Relaxed structures: Pm-3m LaPb3(111) on F-43m BAs(111)A

1 cell of LaPb3(111) on 4 of BAs(111)A, with [1-10] along [10-1]; the film is strained by −2.9% and −2.9% in the plane and +2.6% along its normal. The learned potential PET-MAD placed the film on the substrate, for up to three pairs of terminations. DFT then relaxed up to 6 Å on each side of the interface, with the rest of the substrate held and the rest of the film rigid, and the same atoms of each slab alone.

The interface (32 As, 32 B, 5 La and 15 Pb atoms), relaxed in r2SCAN+rVV10:
84
Lattice="6.7606 0 0 3.3803 5.8548 0 0 0 48" pbc="T T F"
B 6.76 1.955 6.663
As 3.384 3.907 7.132
As 1.657 1.001 7.417
As 5.11 0.999 7.412
As 6.763 3.866 7.42
B 3.383 2.045 8.014
B 4.994 4.835 8.014
B 8.534 4.835 8.013
B 6.766 1.957 8.417
As 3.384 1.963 10.145
As 5.066 4.878 10.146
As 8.46 4.877 10.146
As 6.762 1.953 10.355
B 3.382 0.001 10.847
B 1.716 2.942 10.893
B 5.048 2.944 10.893
B 3.382 5.826 10.893
As 0 0 12.95
As 3.38 0 12.95
As 1.69 2.927 12.95
As 5.07 2.927 12.95
B 1.69 0.976 13.64
B 5.07 0.976 13.64
B 3.38 3.903 13.64
B 6.761 3.903 13.64
As 1.69 0.976 15.71
As 5.07 0.976 15.71
As 3.38 3.903 15.71
As 6.761 3.903 15.71
B 3.38 1.952 16.4
B 6.761 1.952 16.4
B 5.07 4.879 16.4
B 8.451 4.879 16.4
As 3.38 1.952 18.47
As 6.761 1.952 18.47
As 5.07 4.879 18.47
As 8.451 4.879 18.47
B 0 0 19.16
B 3.38 0 19.16
B 1.69 2.927 19.16
B 5.07 2.927 19.16
As 0 0 21.23
As 3.38 0 21.23
As 1.69 2.927 21.23
As 5.07 2.927 21.23
B 1.69 0.976 21.92
B 5.07 0.976 21.92
B 3.38 3.903 21.92
B 6.761 3.903 21.92
As 1.69 0.976 23.987
As 5.067 0.977 23.987
As 3.379 3.902 23.987
As 6.756 3.902 23.989
B 6.76 1.948 24.678
B 3.378 1.952 24.672
B 5.066 4.882 24.68
B 8.451 4.88 24.673
As 6.757 1.936 26.74
As 5.053 4.886 26.743
As 8.447 4.878 26.732
As 3.38 1.953 26.759
B 5.082 2.935 27.387
B 8.443 2.932 27.392
B 6.76 5.848 27.392
La 10.126 5.854 28.996
Pb 8.408 2.949 29.847
Pb 5.106 2.954 29.846
Pb 6.752 5.813 29.848
La 3.397 1.97 32.635
Pb 6.78 1.89 32.666
Pb 5.018 4.94 32.669
Pb 8.532 4.935 32.69
Pb 1.721 1 35.579
Pb 5.101 1 35.579
Pb 3.411 3.928 35.579
La 6.791 3.928 35.579
La 0.02 0.022 38.352
Pb 5.142 2.979 38.496
Pb 8.425 2.974 38.492
Pb 6.785 5.818 38.5
La 3.391 1.973 41.135
Pb 6.779 1.97 41.449
Pb 8.474 4.908 41.45
Pb 5.09 4.895 41.453

The strained slab of Pm-3m LaPb3(111) alone (5 La and 15 Pb atoms), relaxed in r2SCAN+rVV10:
20
Lattice="6.7606 0 0 3.3803 5.8548 0 0 0 25.6" pbc="T T F"
Pb 3.356 0.052 6.935
Pb 1.715 2.895 6.935
Pb 5.012 2.902 6.894
La 10.112 5.848 7.211
Pb 6.77 2.018 9.847
Pb 5.125 4.867 9.846
Pb 8.434 4.877 9.885
La 3.389 1.964 10.028
Pb 1.697 0.984 12.797
Pb 5.077 0.984 12.797
Pb 3.387 3.911 12.797
La 6.767 3.911 12.797
La 6.756 0.005 15.569
Pb 5.118 2.962 15.713
Pb 8.401 2.958 15.71
Pb 6.761 5.802 15.717
La 3.367 1.957 18.353
Pb 6.754 1.954 18.666
Pb 5.066 4.878 18.67
Pb 8.45 4.892 18.667

The interface (32 As, 32 B, 5 La and 15 Pb atoms), relaxed in r2SCAN+rVV10:
84
Lattice="6.7606 0 0 3.3803 5.8548 0 0 0 50.4" pbc="T T F"
As 1.729 0.989 7.355
As 5.045 1.001 7.355
As 3.383 3.866 7.356
B 3.382 1.95 8.345
B 6.767 1.071 8.526
B 4.311 5.318 8.529
B 9.213 5.317 8.527
As 6.762 1.909 10.415
As 3.379 1.951 10.388
As 5.034 4.903 10.415
As 8.489 4.901 10.415
B 3.38 0.003 11.072
B 1.695 2.923 11.074
B 5.065 2.924 11.073
B 0 0 11.227
As 0 0 13.188
As 3.38 0 13.188
As 1.69 2.927 13.188
As 5.07 2.927 13.188
B 1.69 0.976 13.878
B 5.07 0.976 13.878
B 3.38 3.903 13.878
B 6.761 3.903 13.878
As 1.69 0.976 15.948
As 5.07 0.976 15.948
As 3.38 3.903 15.948
As 6.761 3.903 15.948
B 3.38 1.952 16.638
B 6.761 1.952 16.638
B 5.07 4.879 16.638
B 8.451 4.879 16.638
As 3.38 1.952 18.708
As 6.761 1.952 18.708
As 5.07 4.879 18.708
As 8.451 4.879 18.708
B 0 0 19.398
B 3.38 0 19.398
B 1.69 2.927 19.398
B 5.07 2.927 19.398
As 0 0 21.468
As 3.38 0 21.468
As 1.69 2.927 21.468
As 5.07 2.927 21.468
B 1.69 0.976 22.158
B 5.07 0.976 22.158
B 3.38 3.903 22.158
B 6.761 3.903 22.158
As 1.692 0.979 24.231
As 5.077 0.975 24.238
As 3.379 3.897 24.224
As 6.765 3.901 24.233
B 3.386 1.95 24.907
B 6.763 1.954 24.922
B 5.066 4.877 24.892
B 8.456 4.876 24.915
As 3.383 1.956 27.001
As 6.777 1.97 27.025
As 5.071 4.864 26.96
As 8.457 4.854 27.019
B 6.755 5.845 27.589
B 0.006 0.004 27.658
B 1.715 2.92 27.674
B 5.073 2.929 27.673
As 3.594 5.835 29.731
Pb 3.045 0.028 29.959
Pb 4.741 3.199 30.108
La 8.156 2.92 30.4
Pb 5.291 0.297 32.002
Pb 1.877 3.17 33.887
La 5.247 2.762 34.476
Pb 6.792 5.809 34.542
Pb 3.71 5.805 34.555
Pb 3.574 1.732 37.327
Pb 6.954 1.732 37.327
Pb 5.264 4.66 37.327
La 8.644 4.66 37.327
La 1.873 0.754 40.099
Pb 5.258 0.695 40.248
Pb 3.518 3.706 40.24
Pb 6.995 3.71 40.243
La 5.245 2.705 42.883
Pb 1.871 2.702 43.196
Pb 3.567 5.64 43.197
Pb 6.944 5.627 43.2
